Relaxed crystal structures

Cs2NaBiF6 (Fm-3m), relaxed in r2SCAN+rVV10:
{"group": "Fm-3m", "cell": {"a": 9.078}, "sites": [["Cs", "8c", 0.25, 0.25, 0.25], ["Na", "4b", 0.5, 0.5, 0.5], ["Bi", "4a", 0, 0, 0], ["F", "24e", 0.2489, 0, 0]]}

Cs2Bi4OF12 (F-43m), relaxed in r2SCAN+rVV10:
{"group": "F-43m", "cell": {"a": 11.424}, "sites": [["Cs", "4b", 0.5, 0.5, 0.5], ["Cs", "4d", 0.75, 0.75, 0.75], ["Bi", "16e", 0.117, 0.117, 0.117], ["O", "4a", 0, 0, 0], ["F", "24f", 0.2346, 0, 0], ["F", "24g", 0.0368, 0.25, 0.25]]}

Cs2AgBiF6 (Fm-3m), relaxed in r2SCAN+rVV10:
{"group": "Fm-3m", "cell": {"a": 9.286}, "sites": [["Cs", "8c", 0.25, 0.25, 0.25], ["Ag", "4b", 0.5, 0.5, 0.5], ["Bi", "4a", 0, 0, 0], ["F", "24e", 0.2423, 0, 0]]}

Cs2AgBiF6 (I4/m), relaxed in r2SCAN+rVV10:
{"group": "I4/m", "cell": {"a": 6.557, "c": 9.306}, "sites": [["Cs", "4d", 0, 0.5, 0.25], ["Ag", "2b", 0, 0, 0.5], ["Bi", "2a", 0, 0, 0], ["F", "4e", 0, 0, 0.2419], ["F", "8h", 0.2257, 0.2586, 0]]}

Cs2LiBiF6 (Fm-3m), relaxed in r2SCAN+rVV10:
{"group": "Fm-3m", "cell": {"a": 8.821}, "sites": [["Cs", "8c", 0.25, 0.25, 0.25], ["Li", "4b", 0.5, 0.5, 0.5], ["Bi", "4a", 0, 0, 0], ["F", "24e", 0.2577, 0, 0]]}

Cs2BiAuF6 (Fm-3m), relaxed in r2SCAN+rVV10:
{"group": "Fm-3m", "cell": {"a": 9.364}, "sites": [["Cs", "8c", 0.25, 0.25, 0.25], ["Au", "4b", 0.5, 0.5, 0.5], ["Bi", "4a", 0, 0, 0], ["F", "24e", 0.2396, 0, 0]]}
